Relaxed surfaces of OS8Ba21Se6F12 (P-31m)

Miller indices refer to the conventional cell with roughly a = 7.8 Å, c = 25.9 Å. A slab's termination, or an adsorbate's site, needn't be the most stable one. Unless it was free, the lattice is the bulk crystal's, which may come from another functional.

A (2-1-14) slab with H added as an adsorbate (63 Ba, 36 F, 1 H, 3 O, 24 S and 18 Se atoms), relaxed in r2SCAN with the first 93 atoms held:
145
Lattice="13.4931 0 0 0 30.2313 0 0 0 25.2045" pbc="T T F"
F 0 8.783 6.948
F 4.498 8.782 6.949
F 8.995 8.782 6.949
Se 0 5.05 7.265
Se 4.497 5.046 7.265
Se 8.996 5.046 7.265
Ba 2.249 7.445 7.336
Ba 6.747 7.444 7.338
Ba 11.244 7.445 7.336
Ba 2.244 2.7 7.469
Ba 6.747 2.701 7.469
Ba 11.249 2.7 7.469
S 0 0.38 7.722
S 4.47 0.437 7.727
S 9.023 0.437 7.727
F 2.248 12.448 7.65
F 6.747 12.445 7.65
F 11.245 12.448 7.65
Ba 6.747 28.451 7.905
Ba 2.283 28.454 7.978
Ba 11.21 28.454 7.978
S 4.474 26.256 8.088
S 9.019 26.256 8.088
Ba 0 11.099 8.179
Ba 4.497 11.099 8.18
Ba 8.996 11.099 8.18
Ba 2.025 24.171 8.252
Ba 11.468 24.171 8.252
Ba 6.747 19.564 8.416
S 0 21.768 8.355
S 4.506 21.8 8.378
S 8.988 21.8 8.378
Se 0 17.175 8.523
Se 4.497 17.162 8.507
Se 8.996 17.162 8.507
Ba 2.256 19.603 8.475
Ba 11.237 19.603 8.475
O 0 25.793 8.536
Ba 6.747 24.031 8.599
F 2.249 9.682 8.775
F 6.747 9.681 8.776
F 11.244 9.682 8.775
Ba 2.247 14.795 8.813
Ba 6.747 14.788 8.814
Ba 11.246 14.795 8.813
F 0 13.394 9.52
F 4.496 13.394 9.522
F 8.997 13.394 9.522
F 2.248 6.846 9.911
F 6.747 6.845 9.912
F 11.245 6.846 9.911
Ba 0 5.406 10.536
Ba 4.495 5.406 10.534
Ba 8.998 5.406 10.534
Se 2.245 3.051 10.666
Se 6.747 3.059 10.664
Se 11.248 3.051 10.666
F 0 10.509 10.747
F 4.497 10.509 10.748
F 8.996 10.509 10.748
Ba 0 0.68 10.919
Ba 4.505 0.684 10.919
Ba 8.988 0.684 10.919
Ba 0 26.401 11.033
S 2.281 28.662 11.044
S 11.212 28.662 11.044
S 6.747 28.67 11.072
Ba 4.589 26.342 11.244
Ba 8.904 26.342 11.244
Ba 2.248 9.093 11.352
Ba 6.747 9.093 11.352
Ba 11.245 9.093 11.352
S 2.288 24.209 11.352
O 6.747 24.209 11.352
S 11.205 24.209 11.352
Ba 4.589 22.076 11.46
Ba 8.904 22.076 11.46
S 6.747 19.748 11.633
S 2.281 19.756 11.66
S 11.212 19.756 11.66
Ba 0 22.017 11.672
Ba 0 17.507 11.785
Ba 4.505 17.502 11.786
Ba 8.988 17.502 11.786
F 0 7.678 11.958
F 4.497 7.678 11.957
F 8.996 7.678 11.957
Se 2.245 15.135 12.038
Se 6.747 15.128 12.041
Se 11.248 15.135 12.038
Ba 0 12.78 12.169
Ba 4.495 12.78 12.17
Ba 8.998 12.78 12.17
F 2.248 11.337 12.796
F 6.746 11.338 12.795
F 11.245 11.337 12.796
F 0 4.791 13.188
F 4.497 4.79 13.186
F 8.996 4.79 13.186
Ba 2.249 3.402 13.886
Ba 6.746 3.403 13.886
Ba 11.244 3.402 13.886
F 2.249 8.503 13.929
F 6.747 8.503 13.929
F 11.244 8.503 13.929
Ba 6.746 24.367 14.031
Se 0 1.017 14.191
Se 4.495 1.022 14.207
Se 8.998 1.022 14.207
Ba 2.242 28.861 14.203
Ba 11.25 28.862 14.203
S 4.494 26.62 14.343
S 8.999 26.622 14.342
Ba 6.746 28.878 14.26
O 0.005 22.242 14.386
Ba 2.283 24.459 14.425
Ba 11.207 24.464 14.425
S -0.001 26.589 14.381
Ba 0 7.09 14.525
Ba 4.498 7.09 14.524
Ba 8.995 7.09 14.524
S 4.456 22.192 14.629
S 9.042 22.192 14.628
Ba 2.324 19.904 14.708
Ba 11.166 19.899 14.708
Ba 6.747 19.971 14.776
S 4.489 17.739 14.98
S 9.003 17.736 14.979
S -0.001 17.804 14.999
F 2.249 5.74 15.053
F 6.747 5.74 15.052
F 11.244 5.74 15.053
Ba 2.245 15.475 15.232
Ba 6.746 15.474 15.232
Ba 11.248 15.474 15.232
H 13.484 22.24 15.35
Ba 2.249 10.738 15.369
Ba 6.746 10.74 15.368
Ba 11.244 10.738 15.369
Se 0 13.13 15.442
Se 4.495 13.132 15.442
Se 8.998 13.131 15.442
F 0 9.398 15.762
F 4.498 9.399 15.76
F 8.995 9.399 15.76

A (2-1-14) slab (63 Ba, 36 F, 3 O, 24 S and 18 Se atoms), relaxed in r2SCAN with the first 93 atoms held:
144
Lattice="13.4931 0 0 0 30.2313 0 0 0 25.2045" pbc="T T F"
F 0 8.783 6.948
F 4.498 8.782 6.949
F 8.995 8.782 6.949
Se 0 5.05 7.265
Se 4.497 5.046 7.265
Se 8.996 5.046 7.265
Ba 2.249 7.445 7.336
Ba 6.747 7.444 7.338
Ba 11.244 7.445 7.336
Ba 2.244 2.7 7.469
Ba 6.747 2.701 7.469
Ba 11.249 2.7 7.469
S 0 0.38 7.722
S 4.47 0.437 7.727
S 9.023 0.437 7.727
F 2.248 12.448 7.65
F 6.747 12.445 7.65
F 11.245 12.448 7.65
Ba 6.747 28.451 7.905
Ba 2.283 28.454 7.978
Ba 11.21 28.454 7.978
S 4.474 26.256 8.088
S 9.019 26.256 8.088
Ba 0 11.099 8.179
Ba 4.497 11.099 8.18
Ba 8.996 11.099 8.18
Ba 2.025 24.171 8.252
Ba 11.468 24.171 8.252
Ba 6.747 19.564 8.416
S 0 21.768 8.355
S 4.506 21.8 8.378
S 8.988 21.8 8.378
Se 0 17.175 8.523
Se 4.497 17.162 8.507
Se 8.996 17.162 8.507
Ba 2.256 19.603 8.475
Ba 11.237 19.603 8.475
O 0 25.793 8.536
Ba 6.747 24.031 8.599
F 2.249 9.682 8.775
F 6.747 9.681 8.776
F 11.244 9.682 8.775
Ba 2.247 14.795 8.813
Ba 6.747 14.788 8.814
Ba 11.246 14.795 8.813
F 0 13.394 9.52
F 4.496 13.394 9.522
F 8.997 13.394 9.522
F 2.248 6.846 9.911
F 6.747 6.845 9.912
F 11.245 6.846 9.911
Ba 0 5.406 10.536
Ba 4.495 5.406 10.534
Ba 8.998 5.406 10.534
Se 2.245 3.051 10.666
Se 6.747 3.059 10.664
Se 11.248 3.051 10.666
F 0 10.509 10.747
F 4.497 10.509 10.748
F 8.996 10.509 10.748
Ba 0 0.68 10.919
Ba 4.505 0.684 10.919
Ba 8.988 0.684 10.919
Ba 0 26.401 11.033
S 2.281 28.662 11.044
S 11.212 28.662 11.044
S 6.747 28.67 11.072
Ba 4.589 26.342 11.244
Ba 8.904 26.342 11.244
Ba 2.248 9.093 11.352
Ba 6.747 9.093 11.352
Ba 11.245 9.093 11.352
S 2.288 24.209 11.352
O 6.747 24.209 11.352
S 11.205 24.209 11.352
Ba 4.589 22.076 11.46
Ba 8.904 22.076 11.46
S 6.747 19.748 11.633
S 2.281 19.756 11.66
S 11.212 19.756 11.66
Ba 0 22.017 11.672
Ba 0 17.507 11.785
Ba 4.505 17.502 11.786
Ba 8.988 17.502 11.786
F 0 7.678 11.958
F 4.497 7.678 11.957
F 8.996 7.678 11.957
Se 2.245 15.135 12.038
Se 6.747 15.128 12.041
Se 11.248 15.135 12.038
Ba 0 12.78 12.169
Ba 4.495 12.78 12.17
Ba 8.998 12.78 12.17
F 2.248 11.341 12.794
F 6.746 11.341 12.793
F 11.245 11.341 12.794
F 0 4.791 13.184
F 4.497 4.792 13.182
F 8.997 4.792 13.182
Ba 2.247 3.391 13.892
Ba 6.747 3.398 13.891
Ba 11.246 3.391 13.892
F 2.248 8.505 13.929
F 6.746 8.505 13.929
F 11.244 8.505 13.929
Ba 6.747 24.388 14.106
Se 0.001 1.012 14.181
Se 4.499 1.024 14.198
Se 8.995 1.024 14.198
O 0.002 22.624 14.167
Ba 2.255 28.815 14.23
Ba 11.238 28.815 14.23
S 4.507 26.617 14.326
S 8.989 26.616 14.326
Ba 6.748 28.85 14.287
S 0.001 26.649 14.352
Ba 0 7.088 14.525
Ba 4.497 7.088 14.524
Ba 8.996 7.088 14.524
Ba 2.025 24.246 14.453
Ba 11.468 24.247 14.453
S 4.475 22.159 14.618
S 9.018 22.157 14.617
Ba 2.283 19.964 14.726
Ba 11.208 19.961 14.726
Ba 6.746 19.968 14.799
S 4.469 17.747 14.978
S 9.021 17.746 14.979
S -0.001 17.805 14.983
F 2.249 5.741 15.052
F 6.746 5.744 15.053
F 11.244 5.741 15.051
Ba 2.243 15.486 15.235
Ba 6.746 15.484 15.235
Ba 11.248 15.485 15.236
Ba 2.249 10.742 15.369
Ba 6.746 10.743 15.367
Ba 11.244 10.742 15.369
Se 0 13.137 15.44
Se 4.496 13.14 15.439
Se 8.996 13.14 15.439
F 0 9.404 15.758
F 4.498 9.405 15.756
F 8.995 9.405 15.756

A (2-1-14) slab (63 Ba, 36 F, 3 O, 24 S and 18 Se atoms), relaxed in HSE06+D4 with the first 93 atoms held:
144
Lattice="13.4931 0 0 0 30.2313 0 0 0 25.2045" pbc="T T F"
F 0 8.783 6.948
F 4.498 8.782 6.949
F 8.995 8.782 6.949
Se 0 5.05 7.265
Se 4.497 5.046 7.265
Se 8.996 5.046 7.265
Ba 2.249 7.445 7.336
Ba 6.747 7.444 7.338
Ba 11.244 7.445 7.336
Ba 2.244 2.7 7.469
Ba 6.747 2.701 7.469
Ba 11.249 2.7 7.469
S 0 0.38 7.722
S 4.47 0.437 7.727
S 9.023 0.437 7.727
F 2.248 12.448 7.65
F 6.747 12.445 7.65
F 11.245 12.448 7.65
Ba 6.747 28.451 7.905
Ba 2.283 28.454 7.978
Ba 11.21 28.454 7.978
S 4.474 26.256 8.088
S 9.019 26.256 8.088
Ba 0 11.099 8.179
Ba 4.497 11.099 8.18
Ba 8.996 11.099 8.18
Ba 2.025 24.171 8.252
Ba 11.468 24.171 8.252
Ba 6.747 19.564 8.416
S 0 21.768 8.355
S 4.506 21.8 8.378
S 8.988 21.8 8.378
Se 0 17.175 8.523
Se 4.497 17.162 8.507
Se 8.996 17.162 8.507
Ba 2.256 19.603 8.475
Ba 11.237 19.603 8.475
O 0 25.793 8.536
Ba 6.747 24.031 8.599
F 2.249 9.682 8.775
F 6.747 9.681 8.776
F 11.244 9.682 8.775
Ba 2.247 14.795 8.813
Ba 6.747 14.788 8.814
Ba 11.246 14.795 8.813
F 0 13.394 9.52
F 4.496 13.394 9.522
F 8.997 13.394 9.522
F 2.248 6.846 9.911
F 6.747 6.845 9.912
F 11.245 6.846 9.911
Ba 0 5.406 10.536
Ba 4.495 5.406 10.534
Ba 8.998 5.406 10.534
Se 2.245 3.051 10.666
Se 6.747 3.059 10.664
Se 11.248 3.051 10.666
F 0 10.509 10.747
F 4.497 10.509 10.748
F 8.996 10.509 10.748
Ba 0 0.68 10.919
Ba 4.505 0.684 10.919
Ba 8.988 0.684 10.919
Ba 0 26.401 11.033
S 2.281 28.662 11.044
S 11.212 28.662 11.044
S 6.747 28.67 11.072
Ba 4.589 26.342 11.244
Ba 8.904 26.342 11.244
Ba 2.248 9.093 11.352
Ba 6.747 9.093 11.352
Ba 11.245 9.093 11.352
S 2.288 24.209 11.352
O 6.747 24.209 11.352
S 11.205 24.209 11.352
Ba 4.589 22.076 11.46
Ba 8.904 22.076 11.46
S 6.747 19.748 11.633
S 2.281 19.756 11.66
S 11.212 19.756 11.66
Ba 0 22.017 11.672
Ba 0 17.507 11.785
Ba 4.505 17.502 11.786
Ba 8.988 17.502 11.786
F 0 7.678 11.958
F 4.497 7.678 11.957
F 8.996 7.678 11.957
Se 2.245 15.135 12.038
Se 6.747 15.128 12.041
Se 11.248 15.135 12.038
Ba 0 12.78 12.169
Ba 4.495 12.78 12.17
Ba 8.998 12.78 12.17
F 2.248 11.343 12.783
F 6.747 11.343 12.783
F 11.245 11.343 12.783
F 0 4.792 13.168
F 4.497 4.792 13.166
F 8.997 4.792 13.166
Ba 2.246 3.378 13.865
Ba 6.747 3.386 13.864
Ba 11.247 3.378 13.865
F 2.249 8.505 13.914
F 6.747 8.506 13.914
F 11.244 8.505 13.914
Se 0 1.008 14.14
O 0 22.727 14.104
Ba 6.747 24.387 14.057
Se 4.498 1.021 14.156
Se 8.995 1.021 14.156
Ba 2.257 28.805 14.184
Ba 6.747 28.847 14.242
Ba 11.236 28.805 14.184
S 4.515 26.626 14.283
S 8.978 26.626 14.283
S 0 26.667 14.3
Ba 2.014 24.256 14.409
Ba 11.479 24.256 14.409
Ba 0 7.082 14.508
Ba 4.497 7.083 14.507
Ba 8.996 7.083 14.507
S 4.475 22.143 14.575
S 9.018 22.143 14.575
Ba 2.329 19.918 14.692
Ba 11.164 19.918 14.692
Ba 6.747 19.967 14.752
S 4.481 17.734 14.937
S 9.012 17.734 14.937
S 0 17.812 14.94
F 2.249 5.729 15.037
F 6.747 5.731 15.037
F 11.245 5.729 15.037
Ba 2.244 15.481 15.196
Ba 6.747 15.477 15.198
Ba 11.249 15.481 15.196
Ba 2.249 10.748 15.34
Ba 6.747 10.749 15.339
Ba 11.244 10.748 15.34
Se 0 13.148 15.402
Se 4.495 13.149 15.402
Se 8.998 13.149 15.402
F 0 9.41 15.731
F 4.498 9.41 15.73
F 8.995 9.41 15.73

A (2-1-14) slab with H added as an adsorbate (63 Ba, 36 F, 1 H, 3 O, 24 S and 18 Se atoms, net moment 1 μB), relaxed in HSE06+D4 with the first 93 atoms held:
145
Lattice="13.4931 0 0 0 30.2313 0 0 0 25.2045" pbc="T T F"
F 0 8.783 6.948
F 4.498 8.782 6.949
F 8.995 8.782 6.949
Se 0 5.05 7.265
Se 4.497 5.046 7.265
Se 8.996 5.046 7.265
Ba 2.249 7.445 7.336
Ba 6.747 7.444 7.338
Ba 11.244 7.445 7.336
Ba 2.244 2.7 7.469
Ba 6.747 2.701 7.469
Ba 11.249 2.7 7.469
S 0 0.38 7.722
S 4.47 0.437 7.727
S 9.023 0.437 7.727
F 2.248 12.448 7.65
F 6.747 12.445 7.65
F 11.245 12.448 7.65
Ba 6.747 28.451 7.905
Ba 2.283 28.454 7.978
Ba 11.21 28.454 7.978
S 4.474 26.256 8.088
S 9.019 26.256 8.088
Ba 0 11.099 8.179
Ba 4.497 11.099 8.18
Ba 8.996 11.099 8.18
Ba 2.025 24.171 8.252
Ba 11.468 24.171 8.252
Ba 6.747 19.564 8.416
S 0 21.768 8.355
S 4.506 21.8 8.378
S 8.988 21.8 8.378
Se 0 17.175 8.523
Se 4.497 17.162 8.507
Se 8.996 17.162 8.507
Ba 2.256 19.603 8.475
Ba 11.237 19.603 8.475
O 0 25.793 8.536
Ba 6.747 24.031 8.599
F 2.249 9.682 8.775
F 6.747 9.681 8.776
F 11.244 9.682 8.775
Ba 2.247 14.795 8.813
Ba 6.747 14.788 8.814
Ba 11.246 14.795 8.813
F 0 13.394 9.52
F 4.496 13.394 9.522
F 8.997 13.394 9.522
F 2.248 6.846 9.911
F 6.747 6.845 9.912
F 11.245 6.846 9.911
Ba 0 5.406 10.536
Ba 4.495 5.406 10.534
Ba 8.998 5.406 10.534
Se 2.245 3.051 10.666
Se 6.747 3.059 10.664
Se 11.248 3.051 10.666
F 0 10.509 10.747
F 4.497 10.509 10.748
F 8.996 10.509 10.748
Ba 0 0.68 10.919
Ba 4.505 0.684 10.919
Ba 8.988 0.684 10.919
Ba 0 26.401 11.033
S 2.281 28.662 11.044
S 11.212 28.662 11.044
S 6.747 28.67 11.072
Ba 4.589 26.342 11.244
Ba 8.904 26.342 11.244
Ba 2.248 9.093 11.352
Ba 6.747 9.093 11.352
Ba 11.245 9.093 11.352
S 2.288 24.209 11.352
O 6.747 24.209 11.352
S 11.205 24.209 11.352
Ba 4.589 22.076 11.46
Ba 8.904 22.076 11.46
S 6.747 19.748 11.633
S 2.281 19.756 11.66
S 11.212 19.756 11.66
Ba 0 22.017 11.672
Ba 0 17.507 11.785
Ba 4.505 17.502 11.786
Ba 8.988 17.502 11.786
F 0 7.678 11.958
F 4.497 7.678 11.957
F 8.996 7.678 11.957
Se 2.245 15.135 12.038
Se 6.747 15.128 12.041
Se 11.248 15.135 12.038
Ba 0 12.78 12.169
Ba 4.495 12.78 12.17
Ba 8.998 12.78 12.17
F 2.247 11.335 12.783
F 6.746 11.336 12.783
F 11.246 11.335 12.783
F 0 4.787 13.166
F 4.497 4.786 13.164
F 8.996 4.786 13.164
Ba 2.249 3.394 13.865
Ba 6.746 3.397 13.864
Ba 11.244 3.394 13.865
F 2.249 8.497 13.913
F 6.747 8.498 13.913
F 11.244 8.497 13.913
Ba 6.747 24.364 14.047
Se 0 1.018 14.139
O -0.001 22.8 14.136
Se 4.499 1.02 14.154
Se 8.994 1.02 14.154
Ba 2.246 28.853 14.18
Ba 6.746 28.872 14.243
Ba 11.247 28.853 14.18
S 4.506 26.637 14.292
S 8.986 26.638 14.291
S 0 26.68 14.284
Ba 0 7.086 14.51
Ba 4.497 7.087 14.509
Ba 8.996 7.086 14.509
Ba 2.196 24.428 14.478
Ba 11.296 24.429 14.478
S 4.482 22.176 14.551
S 9.011 22.175 14.551
Ba 2.359 19.854 14.804
Ba 11.134 19.854 14.804
Ba 6.746 19.96 14.754
S -0.001 17.736 14.894
F 2.249 5.725 15.036
F 6.746 5.726 15.036
F 11.244 5.725 15.036
S 4.511 17.703 14.951
S 8.981 17.703 14.951
H 0 22.356 15.002
Ba 2.239 15.459 15.199
Ba 6.747 15.457 15.21
Ba 11.254 15.459 15.199
Ba 2.249 10.74 15.342
Ba 6.746 10.743 15.341
Ba 11.244 10.74 15.342
Se 0 13.122 15.401
Se 4.494 13.125 15.4
Se 8.999 13.124 15.4
F 0 9.395 15.735
F 4.498 9.396 15.734
F 8.995 9.396 15.734
